Relaxed crystal structures

Y2NICl2 (C2/m), relaxed in r2SCAN+rVV10:
{"group": "C2/m", "cell": {"a": 19.086, "b": 3.854, "c": 12.171, "beta": 133.01}, "sites": [["Y", "4i", 0.0798, 0, 0.1875], ["Y", "4i", 0.3576, 0, 0.0039], ["N", "4i", 0.0805, 0, 0.0061], ["I", "4i", 0.2472, 0, 0.6525], ["Cl", "4i", 0.1648, 0, 0.8469], ["Cl", "4i", 0.4632, 0, 0.7079]]}

UN2 (Fm-3m), relaxed in r2SCAN+rVV10:
{"group": "Fm-3m", "cell": {"a": 5.252}, "sites": [["U", "4a", 0, 0, 0], ["N", "8c", 0.25, 0.25, 0.25]]}

Zr8N8HI8 (Pmm2), relaxed in r2SCAN+rVV10:
{"group": "Pmm2", "cell": {"a": 7.538, "b": 8.395, "c": 9.332}, "sites": [["N", "1a", 0, 0, 0.075], ["N", "1b", 0, 0.5, 0.0447], ["N", "1c", 0.5, 0, 0.0543], ["N", "1d", 0.5, 0.5, 0.047], ["N", "4i", 0.2484, 0.2515, 0.9955], ["Zr", "2g", 0, 0.2654, 0.1083], ["Zr", "2h", 0.5, 0.2544, 0.1096], ["Zr", "2e", 0.2568, 0, 0.9449], ["Zr", "2f", 0.2542, 0.5, 0.9308], ["I", "1a", 0, 0, 0.7032], ["I", "1b", 0, 0.5, 0.6859], ["I", "1c", 0.5, 0, 0.6958], ["I", "1d", 0.5, 0.5, 0.6845], ["I", "4i", 0.2494, 0.2512, 0.3565], ["H", "1a", 0, 0, 0.1863]]}

Nd2NCl3 (Pbcn), relaxed in r2SCAN+rVV10:
{"group": "Pbcn", "cell": {"a": 13.419, "b": 6.832, "c": 6.227}, "sites": [["Nd", "8d", 0.0924, 0.177, 0.0057], ["N", "4c", 0, 0.9928, 0.25], ["Cl", "4c", 0, 0.5026, 0.25], ["Cl", "8d", 0.2132, 0.1523, 0.4129]]}

HfNI (R-3m), relaxed in r2SCAN+rVV10:
{"group": "R-3m", "cell": {"a": 3.688, "c": 31.475}, "sites": [["Hf", "6c", 0, 0, 0.2068], ["N", "6c", 0, 0, 0.1392], ["I", "6c", 0, 0, 0.3901]]}
